Relaxed structures from a DFT study of Ti(NMe2)4 adsorbed on Si(100)-(2×1), with one OH and one H on each dimer, and every OH on the same side of the row

They can include metastable forms and reference structures, such as a clean host or a free molecule. Learned potentials proposed many of the starting structures, and made any amorphous part.

A slab (C8H48N4O4Si56Ti), relaxed in r2SCAN+rVV10 with the first 32 atoms held:
121
Lattice="10.8715 0 0 0 10.8715 0 0 0 35" pbc="T T F"
H 0.806 0.806 5.006
H 6.239 0.804 5
H 1.912 1.912 5.006
H 7.35 1.914 5
H 3.524 3.524 5.006
H 8.957 3.522 5
H 4.63 4.63 5.006
H 10.068 4.632 5
H 0.804 6.239 5
H 6.242 6.242 5.006
H 7.348 7.348 5.006
H 1.914 7.35 5
H 3.522 8.957 5
H 8.959 8.959 5.006
H 4.632 10.068 5
H 10.066 10.066 5.006
Si 0 0 5.928
Si 5.436 0 5.928
Si 2.718 2.718 5.928
Si 8.154 2.718 5.928
Si 0 5.436 5.928
Si 5.436 5.436 5.928
Si 2.718 8.154 5.928
Si 8.154 8.154 5.928
Si 4.077 1.359 7.287
Si 9.513 1.359 7.287
Si 1.359 4.077 7.287
Si 6.795 4.077 7.287
Si 4.077 6.795 7.287
Si 9.513 6.795 7.287
Si 1.359 9.513 7.287
Si 6.795 9.513 7.287
Si 8.13 0.021 8.641
Si 5.447 2.703 8.648
Si 10.853 2.743 8.642
Si 8.179 5.416 8.645
Si 2.691 5.456 8.647
Si 0.025 8.122 8.643
Si 5.416 8.176 8.641
Si 2.743 10.851 8.643
Si 1.368 1.368 9.921
Si 4.059 4.077 9.94
Si 6.796 6.798 9.921
Si 9.511 9.502 9.91
Si 6.792 1.364 10.07
Si 9.527 4.085 10.079
Si 1.351 6.78 10.09
Si 4.076 9.506 10.076
Si 5.435 5.442 11.237
Si 8.169 8.142 11.247
Si 0.016 10.853 11.207
Si 2.706 2.715 11.281
Si 8.167 2.72 11.453
Si 0.01 5.418 11.517
Si 2.721 8.136 11.471
Si 5.439 10.868 11.463
Si 9.6 1.278 12.668
Si 4.016 1.404 12.732
Si 6.739 4.148 12.695
Si 4.14 6.717 12.737
Si 6.868 9.447 12.709
Si 1.294 9.57 12.7
Si 1.428 3.991 12.812
Si 9.441 6.855 12.756
Si 2.219 0.47 13.933
Si 4.975 3.197 13.909
Si 7.6 5.956 13.929
Si 5.915 7.682 13.943
Si 10.367 8.68 13.925
Si 8.658 10.392 13.917
Si 0.474 2.154 13.985
Si 3.277 4.911 13.99
H 10.19 4.991 15.219
H 2.581 0.045 15.321
H 5.398 2.85 15.303
H 7.873 5.581 15.347
H 10.753 8.373 15.337
O 10.745 2.33 15.517
O 3.006 5.376 15.544
O 5.485 8.141 15.486
O 8.204 10.848 15.458
H 8.776 0.654 15.839
H 0.726 5.876 15.83
H 6.012 8.862 15.847
H 0.09 3.097 16.112
C 10.624 5.47 16.109
H 3.033 4.699 16.279
H 9.956 6.298 16.379
H 3.727 2.143 16.608
H 1.962 2.148 16.742
H 8.864 3.628 16.856
H 2.697 8.053 16.996
N 10.755 4.506 17.199
C 2.887 2.355 17.281
H 3.809 6.853 17.627
N 2.915 3.729 17.747
C 9.445 4.078 17.671
H 0.377 8.102 17.779
H 5.008 4.031 17.89
C 2.963 7.483 17.896
H 2.959 1.644 18.118
H 8.861 4.927 18.056
Ti 1.436 4.848 18.339
N 1.844 6.691 18.357
H 9.546 3.34 18.467
C 4.113 4.015 18.526
C 0.669 7.491 18.643
H 3.283 8.197 18.668
H 10.687 6.853 18.906
H 4.039 4.997 19.006
H 0.902 2.332 19.329
H 4.268 3.267 19.315
H 0.843 8.167 19.493
N 0.936 4.296 20.086
C 0.775 2.869 20.274
H 10.645 2.626 20.657
H 1.508 2.465 20.988
H 0.885 6.107 21.13
C 0.74 5.041 21.305
H 10.598 4.892 21.708
H 1.448 4.726 22.086

A slab (C8H48N4O4Si56Ti), relaxed in r2SCAN+rVV10 with the first 32 atoms held:
121
Lattice="10.8715 0 0 0 10.8715 0 0 0 35" pbc="T T F"
H 0.806 0.806 5.006
H 6.239 0.804 5
H 1.912 1.912 5.006
H 7.35 1.914 5
H 3.524 3.524 5.006
H 8.957 3.522 5
H 4.63 4.63 5.006
H 10.068 4.632 5
H 0.804 6.239 5
H 6.242 6.242 5.006
H 7.348 7.348 5.006
H 1.914 7.35 5
H 3.522 8.957 5
H 8.959 8.959 5.006
H 4.632 10.068 5
H 10.066 10.066 5.006
Si 0 0 5.928
Si 5.436 0 5.928
Si 2.718 2.718 5.928
Si 8.154 2.718 5.928
Si 0 5.436 5.928
Si 5.436 5.436 5.928
Si 2.718 8.154 5.928
Si 8.154 8.154 5.928
Si 4.077 1.359 7.287
Si 9.513 1.359 7.287
Si 1.359 4.077 7.287
Si 6.795 4.077 7.287
Si 4.077 6.795 7.287
Si 9.513 6.795 7.287
Si 1.359 9.513 7.287
Si 6.795 9.513 7.287
Si 8.133 0.025 8.645
Si 5.462 2.696 8.644
Si 10.847 2.738 8.644
Si 8.176 5.41 8.644
Si 2.696 5.459 8.641
Si 0.021 8.136 8.644
Si 5.414 8.175 8.642
Si 2.736 10.853 8.645
Si 1.347 1.356 9.929
Si 4.081 4.08 9.917
Si 6.795 6.792 9.919
Si 9.514 9.52 9.927
Si 6.803 1.365 10.084
Si 9.505 4.065 10.083
Si 1.357 6.795 10.073
Si 4.082 9.519 10.074
Si 2.728 2.711 11.227
Si 5.449 5.424 11.245
Si 8.163 8.144 11.233
Si 10.868 10.869 11.268
Si 5.451 -0.001 11.472
Si 8.163 2.706 11.508
Si 10.869 5.426 11.462
Si 2.723 8.156 11.461
Si 4.014 1.425 12.711
Si 1.43 4.002 12.701
Si 4.149 6.732 12.705
Si 9.447 6.85 12.713
Si 6.888 9.446 12.714
Si 1.3 9.565 12.727
Si 9.578 1.27 12.786
Si 6.725 4.139 12.75
Si 2.236 0.488 13.926
Si 0.536 2.207 13.942
Si 4.896 3.235 13.929
Si 3.201 4.952 13.919
Si 7.639 5.96 13.93
Si 5.93 7.67 13.928
Si 10.386 8.622 13.931
Si 8.664 10.32 14.012
H 2.634 0.126 15.317
H 7.988 5.637 15.346
H 10.755 8.201 15.316
H 5.176 2.885 15.353
O 0.135 2.687 15.494
O 2.703 5.359 15.458
O 5.43 8.073 15.467
H 8.682 3.118 15.551
O 8.173 10.575 15.553
H 7.19 2.194 15.758
H 3.256 6.005 15.91
H 6.001 8.703 15.922
H 0.714 3.343 15.952
H 8.562 0.457 16.115
C 8.003 2.7 16.295
H 9.826 4.822 16.417
H 0.38 5.843 16.617
H 1.084 9.784 16.762
H 7.547 3.53 16.857
C 10.569 5.159 17.141
N 8.698 1.755 17.162
H 10.301 10.206 17.228
H 2.932 0.354 17.472
C 0.474 10.258 17.544
H 6.907 0.733 17.616
N 0.418 4.036 17.719
N 0.885 0.754 17.765
Ti 10.543 2.214 17.791
H 10.044 5.745 17.913
C 7.752 1.207 18.134
C 2.263 0.855 18.185
H 2.576 1.898 18.25
H 2.171 5.089 18.229
H 0.587 9.649 18.455
C 1.373 4.5 18.703
H 8.235 0.452 18.755
H 7.344 1.985 18.792
H 2.422 0.386 19.168
H 1.834 3.664 19.229
H 9.207 4.032 19.503
H 0.893 5.141 19.458
N 10.212 2.192 19.681
H 0.203 0.366 20.219
C 9.464 3.286 20.261
C 10.501 1.179 20.663
H 8.526 2.938 20.72
H 9.578 0.754 21.09
H 10.037 3.796 21.05
H 0.206 1.588 21.507

A slab (C8H48N4O4Si56Ti), relaxed in r2SCAN+rVV10 with the first 32 atoms held:
121
Lattice="10.8715 0 0 0 10.8715 0 0 0 35" pbc="T T F"
H 0.806 0.806 5.006
H 6.239 0.804 5
H 1.912 1.912 5.006
H 7.35 1.914 5
H 3.524 3.524 5.006
H 8.957 3.522 5
H 4.63 4.63 5.006
H 10.068 4.632 5
H 0.804 6.239 5
H 6.242 6.242 5.006
H 7.348 7.348 5.006
H 1.914 7.35 5
H 3.522 8.957 5
H 8.959 8.959 5.006
H 4.632 10.068 5
H 10.066 10.066 5.006
Si 0 0 5.928
Si 5.436 0 5.928
Si 2.718 2.718 5.928
Si 8.154 2.718 5.928
Si 0 5.436 5.928
Si 5.436 5.436 5.928
Si 2.718 8.154 5.928
Si 8.154 8.154 5.928
Si 4.077 1.359 7.287
Si 9.513 1.359 7.287
Si 1.359 4.077 7.287
Si 6.795 4.077 7.287
Si 4.077 6.795 7.287
Si 9.513 6.795 7.287
Si 1.359 9.513 7.287
Si 6.795 9.513 7.287
Si 8.13 0.024 8.634
Si 5.437 2.714 8.642
Si 10.857 2.741 8.645
Si 8.174 5.418 8.649
Si 2.692 5.458 8.648
Si 0.039 8.113 8.634
Si 5.413 8.176 8.645
Si 2.741 10.851 8.651
Si 1.376 1.378 9.936
Si 4.059 4.088 9.949
Si 6.777 6.786 9.933
Si 9.525 9.498 9.879
Si 6.784 1.376 10.047
Si 9.538 4.093 10.077
Si 1.369 6.789 10.098
Si 4.061 9.491 10.087
Si 8.184 8.141 11.204
Si 0.023 10.833 11.192
Si 2.704 2.746 11.305
Si 5.405 5.451 11.279
Si 5.424 0.016 11.43
Si 8.161 2.728 11.425
Si 0.027 5.429 11.519
Si 2.754 8.091 11.52
Si 9.564 1.251 12.614
Si 6.866 9.456 12.621
Si 4.028 1.429 12.73
Si 6.76 4.158 12.688
Si 9.449 6.873 12.734
Si 1.295 9.549 12.7
Si 1.409 4.002 12.857
Si 4.085 6.609 12.856
Si 2.207 0.479 13.894
Si 0.414 2.118 13.927
Si 5.046 3.186 13.934
Si 7.603 5.992 13.895
Si 5.92 7.719 13.861
Si 10.333 8.705 13.916
Si 8.614 10.391 13.871
Si 3.202 4.703 14.303
H 1.768 7.175 15.044
H 2.551 0.137 15.319
H 5.52 2.721 15.279
H 7.853 5.657 15.33
H 3.41 7.799 15.279
H 10.662 8.393 15.344
H 9.819 4.669 15.434
H 0.469 5.549 15.398
O 5.639 8.313 15.408
O 8.118 10.84 15.402
O 10.64 2.214 15.456
H 2.682 2.523 15.515
O 2.627 3.477 15.648
H 6.19 9.071 15.635
C 2.639 7.15 15.699
H 8.693 0.631 15.806
N 3.108 5.763 15.858
H 5.249 5.939 15.852
H 0.136 2.876 16.087
C 10.528 5.226 16.058
H 10.016 6.127 16.424
C 4.425 5.731 16.54
H 2.357 7.551 16.674
H 4.604 4.739 16.972
H 4.201 2.302 17.13
N 0.158 4.398 17.138
Ti 2.054 4.518 17.332
H 4.451 6.483 17.327
H 9.181 3.482 17.544
H 3.346 1.088 18.097
C 3.748 2.112 18.102
C 9.99 4.01 18.066
H 0.311 6.832 18.195
N 2.718 3.082 18.408
H 9.549 4.888 18.559
N 2.105 5.87 18.729
H 10.391 3.346 18.832
H 1.56 7.917 18.824
H 4.549 2.139 18.857
C 1.12 6.911 18.922
H 3.715 6.988 19.539
H 3.924 5.225 19.556
C 2.196 2.87 19.744
C 3.192 6.027 19.669
H 1.691 1.897 19.822
H 0.678 6.859 19.929
H 1.483 3.651 20.009
H 3.003 2.878 20.491
H 2.823 6.008 20.706

A slab (C8H48N4O4Si56Ti), relaxed in r2SCAN+rVV10 with the first 32 atoms held:
121
Lattice="10.8715 0 0 0 10.8715 0 0 0 35" pbc="T T F"
H 0.806 0.806 5.006
H 6.239 0.804 5
H 1.912 1.912 5.006
H 7.35 1.914 5
H 3.524 3.524 5.006
H 8.957 3.522 5
H 4.63 4.63 5.006
H 10.068 4.632 5
H 0.804 6.239 5
H 6.242 6.242 5.006
H 7.348 7.348 5.006
H 1.914 7.35 5
H 3.522 8.957 5
H 8.959 8.959 5.006
H 4.632 10.068 5
H 10.066 10.066 5.006
Si 0 0 5.928
Si 5.436 0 5.928
Si 2.718 2.718 5.928
Si 8.154 2.718 5.928
Si 0 5.436 5.928
Si 5.436 5.436 5.928
Si 2.718 8.154 5.928
Si 8.154 8.154 5.928
Si 4.077 1.359 7.287
Si 9.513 1.359 7.287
Si 1.359 4.077 7.287
Si 6.795 4.077 7.287
Si 4.077 6.795 7.287
Si 9.513 6.795 7.287
Si 1.359 9.513 7.287
Si 6.795 9.513 7.287
Si 8.134 0.025 8.645
Si 5.464 2.707 8.644
Si 10.846 2.74 8.641
Si 8.163 5.412 8.645
Si 2.697 5.463 8.645
Si 0.03 8.14 8.645
Si 5.41 8.174 8.643
Si 2.734 10.838 8.642
Si 1.346 1.344 9.912
Si 4.092 4.097 9.924
Si 6.771 6.782 9.929
Si 9.527 9.527 9.925
Si 6.802 1.37 10.076
Si 9.505 4.075 10.074
Si 1.37 6.808 10.084
Si 4.065 9.496 10.082
Si 2.748 2.684 11.184
Si 8.182 8.121 11.199
Si 10.867 0.015 11.281
Si 5.409 5.458 11.302
Si 0.005 5.435 11.448
Si 5.435 10.867 11.441
Si 8.158 2.723 11.494
Si 2.729 8.14 11.523
Si 1.454 3.983 12.614
Si 6.873 9.42 12.627
Si 4.015 1.413 12.699
Si 6.726 4.151 12.741
Si 9.449 6.847 12.716
Si 9.577 1.315 12.794
Si 1.295 9.587 12.75
Si 4.12 6.719 12.862
Si 2.222 0.524 13.938
Si 0.545 2.272 13.944
Si 4.936 3.194 13.922
Si 7.656 5.946 13.948
Si 10.344 8.662 13.915
Si 8.607 10.339 13.908
Si 3.154 4.839 13.993
Si 5.982 7.699 13.961
H 2.617 0.194 15.343
H 5.319 2.767 15.303
H 10.643 8.308 15.332
H 8.039 5.592 15.351
O 7.958 10.586 15.438
O 0.246 2.857 15.474
O 2.457 4.949 15.476
O 5.702 8.3 15.492
H 0.865 3.576 15.693
H 6.284 9.037 15.721
H 3.351 8.425 16.042
H 8.49 0.227 16.054
H 2.05 7.234 16.201
H 3.009 5.032 16.367
H 1.71 8.948 16.489
H 5.51 4.968 16.559
H 10.364 5.608 16.636
C 2.46 8.157 16.625
H 5.065 6.591 17.112
H 10.77 7.223 17.243
H 4.242 3.051 17.3
C 5.088 5.54 17.399
C 10.513 6.208 17.546
N 3.749 5.063 17.729
N 2.788 7.985 18.03
H 0.14 3.618 18.115
C 3.78 3.651 18.095
H 9.551 6.248 18.076
H 4.306 9.441 18.096
H 2.768 3.267 18.241
H 5.787 5.421 18.24
N 0.675 5.652 18.391
H 2.696 10.024 18.544
C 3.377 9.164 18.616
Ti 2.452 6.255 18.69
C 0.312 4.35 18.916
H 4.354 3.477 19.016
H 10.262 4.412 19.513
H 1.097 3.96 19.572
H 3.602 8.995 19.669
H 4.832 6.664 20.041
N 2.841 6.216 20.549
C 4.221 6.442 20.922
H 4.66 5.564 21.418
H 0.962 5.787 21.357
H 4.317 7.294 21.611
C 1.991 5.942 21.682
H 2.322 5.047 22.231
H 1.998 6.78 22.394
